Relaxed structures: Pm-3m KMnF3(100) on F-43m InP(100)

1 cell of KMnF3(100) on 2 of InP(100), with [01-1] along [001]; the film is strained by +0.2% and +0.2% in the plane and +0.1% along its normal. The learned potential PET-MAD placed the film on the substrate, for up to three pairs of terminations. DFT then relaxed up to 6 Å on each side of the interface, with the rest of the substrate held and the rest of the film rigid, and the same atoms of each slab alone.

The interface (30 F, 16 In, 10 K, 10 Mn and 16 P atoms), relaxed in r2SCAN+rVV10:
82
Lattice="4.162 4.162 0 -4.162 4.162 0 0 0 56" pbc="T T F"
In -0.001 0.005 7.329
P 0.001 2.387 7.536
P 0.001 5.946 7.534
In -2.08 6.242 9.089
In 2.078 6.242 9.09
P -2.088 4.161 10.577
P 2.088 4.16 10.578
In 0 0 12.041
In 0 4.162 12.041
P 0 2.081 13.512
P 0 6.243 13.512
In -2.081 2.081 14.984
In 2.081 2.081 14.984
P -2.081 4.162 16.455
P 2.081 4.162 16.455
In 0 0 17.927
In 0 4.162 17.927
P 0 2.081 19.398
P 0 6.243 19.398
In -2.081 2.081 20.87
In 2.081 2.081 20.87
P -2.081 4.162 22.341
P 2.081 4.162 22.341
In 0 0 23.813
In 0 4.162 23.813
P 0.021 2.094 25.31
P -0.02 6.235 25.261
In 2.041 6.191 26.722
In -2.033 6.211 26.811
P -2.356 4.101 28.264
P 2.367 4.202 28.29
In 0.003 3.847 28.887
F 1.015 2.593 30.557
F -0.251 5.035 30.743
Mn -2.485 4.68 30.787
Mn 2.014 4.764 30.836
F -2.103 2.618 31.19
F -0.252 0.265 31.381
F -2.16 4.93 32.842
F 1.657 4.472 32.856
K -0.172 2.571 32.989
K -0.131 6.611 33.003
F -0.193 0.468 34.898
F -2.268 2.554 34.869
Mn -2.272 4.649 34.921
Mn 1.887 4.619 34.933
F -0.196 4.619 35.019
F 1.904 2.555 35.071
K -0.196 2.553 37.011
F -2.277 4.634 37.011
F 1.885 4.634 37.011
K -0.196 6.715 37.011
F -0.196 0.472 39.089
F -2.277 2.553 39.089
F 1.885 2.553 39.089
Mn -2.277 4.634 39.089
F -0.196 4.634 39.089
Mn 1.885 4.634 39.089
K -0.196 2.553 41.167
F -2.277 4.634 41.167
F 1.885 4.634 41.167
K -0.196 6.715 41.167
F -0.196 0.472 43.245
F -2.277 2.553 43.245
F 1.885 2.553 43.245
Mn -2.277 4.634 43.245
F -0.196 4.634 43.245
Mn 1.885 4.634 43.245
K -0.198 2.551 45.163
F -2.278 4.631 45.219
F 1.885 4.633 45.219
K -0.198 6.713 45.161
F -0.198 0.468 47.153
F -2.28 2.552 47.154
F 1.883 2.552 47.151
Mn -2.28 4.632 47.209
F -0.199 4.631 47.152
Mn 1.882 4.633 47.209
K -0.195 2.551 48.936
K -0.199 6.711 48.936
F -2.28 4.635 49.155
F 1.879 4.63 49.156

The strained slab of Pm-3m KMnF3(100) alone (30 F, 10 K and 10 Mn atoms), relaxed in r2SCAN+rVV10:
50
Lattice="4.162 4.162 0 -4.162 4.162 0 0 0 32" pbc="T T F"
F -0.167 0.363 6.742
F -2.255 2.439 6.737
F 1.908 2.45 6.741
Mn -2.253 4.525 6.733
F -0.177 4.525 6.738
Mn 1.909 4.525 6.733
K -0.173 2.444 8.762
F -2.25 4.522 8.775
F 1.906 4.528 8.776
K -0.168 6.603 8.751
F -0.172 0.359 10.846
F -2.251 2.443 10.849
F 1.904 2.443 10.847
Mn -2.253 4.524 10.848
F -0.172 4.526 10.849
Mn 1.909 4.524 10.848
K -0.169 2.444 12.916
F -2.25 4.525 12.916
F 1.912 4.525 12.916
K -0.169 6.606 12.916
F -0.169 0.363 14.994
F -2.25 2.444 14.994
F 1.912 2.444 14.994
Mn -2.25 4.525 14.994
F -0.169 4.525 14.994
Mn 1.912 4.525 14.994
K -0.169 2.444 17.072
F -2.25 4.525 17.072
F 1.912 4.525 17.072
K -0.169 6.606 17.072
F -0.169 0.363 19.15
F -2.25 2.444 19.15
F 1.912 2.444 19.15
Mn -2.25 4.525 19.15
F -0.169 4.525 19.15
Mn 1.912 4.525 19.15
K -0.171 2.442 21.068
F -2.252 4.523 21.123
F 1.911 4.524 21.123
K -0.171 6.605 21.066
F -0.172 0.36 23.058
F -2.253 2.444 23.058
F 1.909 2.444 23.056
Mn -2.253 4.524 23.114
F -0.172 4.523 23.057
Mn 1.909 4.524 23.114
K -0.169 2.443 24.841
K -0.172 6.603 24.84
F -2.253 4.527 25.059
F 1.905 4.522 25.06

The interface (30 F, 16 In, 10 K, 10 Mn and 16 P atoms), relaxed in r2SCAN+rVV10:
82
Lattice="4.162 4.162 0 -4.162 4.162 0 0 0 56" pbc="T T F"
In -0.001 0.005 7.033
P 0.001 2.387 7.241
P 0.001 5.946 7.239
In -2.08 6.242 8.794
In 2.078 6.242 8.795
P -2.088 4.161 10.282
P 2.088 4.16 10.282
In 0 0 11.745
In 0 4.162 11.745
P 0 2.081 13.217
P 0 6.243 13.217
In -2.081 2.081 14.688
In 2.081 2.081 14.688
P -2.081 4.162 16.16
P 2.081 4.162 16.16
In 0 0 17.631
In 0 4.162 17.631
P 0 2.081 19.103
P 0 6.243 19.103
In -2.081 2.081 20.575
In 2.081 2.081 20.575
P -2.081 4.162 22.046
P 2.081 4.162 22.046
In 0 0 23.517
In 0 4.162 23.517
P 0.002 2.087 24.98
P 0.002 6.236 24.982
In -2.077 2.085 26.458
In 2.081 2.085 26.458
P -2.371 4.163 28.015
P 2.376 4.163 28.016
In 0.002 4.178 28.427
F 0.002 4.243 30.7
F 0.019 0.121 30.877
K -2.078 2.148 30.952
K 2.085 2.142 30.953
Mn 0.009 0.081 32.857
F 0.006 2.184 32.9
F -2.051 4.239 32.91
Mn 0.009 4.241 32.872
F 2.068 4.236 32.897
F 0.009 6.302 32.877
F 0.007 0.079 34.939
F 0.015 4.25 34.95
K -2.069 2.163 34.956
K 2.092 2.164 34.956
Mn 0.012 0.083 37.019
F 0.012 2.164 37.019
F -2.069 4.245 37.019
Mn 0.012 4.245 37.019
F 2.093 4.245 37.019
F 0.012 6.326 37.019
F 0.012 0.083 39.097
K -2.069 2.164 39.097
K 2.093 2.164 39.097
F 0.012 4.245 39.097
Mn 0.012 0.083 41.175
F 0.012 2.164 41.175
F -2.069 4.245 41.175
Mn 0.012 4.245 41.175
F 2.093 4.245 41.175
F 0.012 6.326 41.175
F 0.012 0.083 43.253
K -2.069 2.164 43.253
K 2.093 2.164 43.253
F 0.012 4.245 43.253
Mn 0.011 0.083 45.217
F 0.007 2.165 45.22
F -2.07 4.247 45.222
Mn 0.01 4.245 45.217
F 2.092 4.242 45.222
F 0.012 6.328 45.221
F 0.007 0.083 47.189
F 0.009 4.243 47.188
K -2.069 2.165 47.26
K 2.091 2.172 47.257
Mn 0.006 0.086 49.144
Mn 0.005 4.248 49.145
F 0.006 2.155 49.197
F -2.063 4.247 49.194
F 2.076 4.247 49.196
F 0.006 6.341 49.197

The strained slab of Pm-3m KMnF3(100) alone (30 F, 10 K and 10 Mn atoms), relaxed in r2SCAN+rVV10:
50
Lattice="4.162 4.162 0 -4.162 4.162 0 0 0 32" pbc="T T F"
F 0.009 0.083 6.689
F 0.009 4.245 6.689
K -2.072 2.163 6.949
K 2.09 2.163 6.949
Mn 0.01 0.083 8.735
Mn 0.01 4.245 8.735
F 0.01 2.164 8.814
F -2.071 4.245 8.814
F 2.091 4.245 8.814
F 0.01 6.326 8.814
F 0.013 0.084 10.811
F 0.013 4.247 10.811
K -2.068 2.166 10.862
K 2.094 2.166 10.862
Mn 0.016 0.086 12.864
F 0.016 2.167 12.864
F -2.065 4.248 12.864
Mn 0.016 4.248 12.864
F 2.097 4.248 12.864
F 0.016 6.329 12.864
F 0.016 0.086 14.942
K -2.065 2.167 14.942
K 2.097 2.167 14.942
F 0.016 4.248 14.942
Mn 0.016 0.086 17.02
F 0.016 2.167 17.02
F -2.065 4.248 17.02
Mn 0.016 4.248 17.02
F 2.097 4.248 17.02
F 0.016 6.329 17.02
F 0.016 0.086 19.098
K -2.065 2.167 19.098
K 2.097 2.167 19.098
F 0.016 4.248 19.098
Mn 0.014 0.086 21.062
F 0.01 2.168 21.065
Mn 0.014 4.248 21.062
F 2.095 4.245 21.067
F -2.066 4.25 21.067
F 0.016 6.331 21.066
F 0.011 0.086 23.034
F 0.013 4.246 23.033
K -2.065 2.168 23.105
K 2.095 2.175 23.102
Mn 0.01 0.089 24.989
F 0.009 2.158 25.042
F -2.059 4.25 25.039
F 2.08 4.25 25.041
Mn 0.009 4.251 24.99
F 0.009 6.344 25.042

The interface (30 F, 16 In, 10 K, 10 Mn and 16 P atoms), relaxed in r2SCAN+rVV10:
82
Lattice="4.162 4.162 0 -4.162 4.162 0 0 0 57.6" pbc="T T F"
P 0.004 6.188 6.786
In -1.606 6.25 8.609
In 1.603 6.253 8.619
P -2.086 4.17 10.02
P 2.081 4.167 10.017
In -0.003 0.025 11.515
In -0.002 4.137 11.511
P 0 2.081 12.98
P 0 6.243 12.98
In -2.081 2.081 14.451
In 2.081 2.081 14.451
P -2.081 4.162 15.923
P 2.081 4.162 15.923
In 0 0 17.394
In 0 4.162 17.394
P 0 2.081 18.866
P 0 6.243 18.866
In -2.081 2.081 20.337
In 2.081 2.081 20.337
P -2.081 4.162 21.809
P 2.081 4.162 21.809
In 0 0 23.28
In 0 4.162 23.28
P 0 2.081 24.752
P 0 6.243 24.752
In -2.079 6.244 26.187
In 2.068 6.244 26.255
P 2.175 4.117 27.696
P -1.988 4.208 27.695
In 0.127 0.33 29.14
In 0.126 3.833 29.137
P -0.827 2.082 30.568
F -1.699 6.251 32.596
Mn 0.359 2.09 32.748
Mn 0.373 6.252 32.825
F -3.767 4.164 32.862
F 0.399 4.178 32.855
F -1.758 2.093 33.305
F 0.592 2.092 34.769
K 2.441 4.126 34.798
K -1.722 4.219 34.8
F 0.091 6.25 34.844
F -1.732 2.094 36.812
Mn 0.355 2.091 36.852
F -3.818 4.176 36.883
F 0.351 4.168 36.885
Mn 0.341 6.253 36.874
F -1.738 6.249 37.016
F 0.345 2.091 38.938
K -1.736 4.172 38.938
K 2.426 4.171 38.938
F 0.345 6.253 38.938
F -1.736 2.091 41.016
Mn 0.345 2.091 41.016
F -3.817 4.171 41.016
F 0.345 4.171 41.016
F -1.736 6.253 41.016
Mn 0.345 6.253 41.016
F 0.345 2.091 43.094
K -1.736 4.172 43.094
K 2.426 4.171 43.094
F 0.345 6.253 43.094
F -1.736 2.091 45.172
Mn 0.345 2.091 45.172
F -3.817 4.171 45.172
F 0.345 4.171 45.172
F -1.736 6.253 45.172
Mn 0.345 6.253 45.172
F 0.344 2.088 47.146
K -1.738 4.17 47.091
K 2.424 4.17 47.089
F 0.345 6.251 47.146
F -1.739 2.087 49.08
Mn 0.342 2.089 49.136
F -3.82 4.171 49.081
F 0.342 4.171 49.078
F -1.739 6.25 49.079
Mn 0.342 6.251 49.136
K -1.735 4.17 50.863
K 2.423 4.168 50.863
F 0.342 2.092 51.082
F 0.339 6.249 51.083
